Relaxed crystal structures

PaCoSn (F-43m), relaxed in r2SCANh:
{"group": "F-43m", "cell": {"a": 6.368}, "sites": [["Pa", "4a", 0, 0, 0], ["Co", "4c", 0.25, 0.25, 0.25], ["Sn", "4b", 0.5, 0.5, 0.5]]}
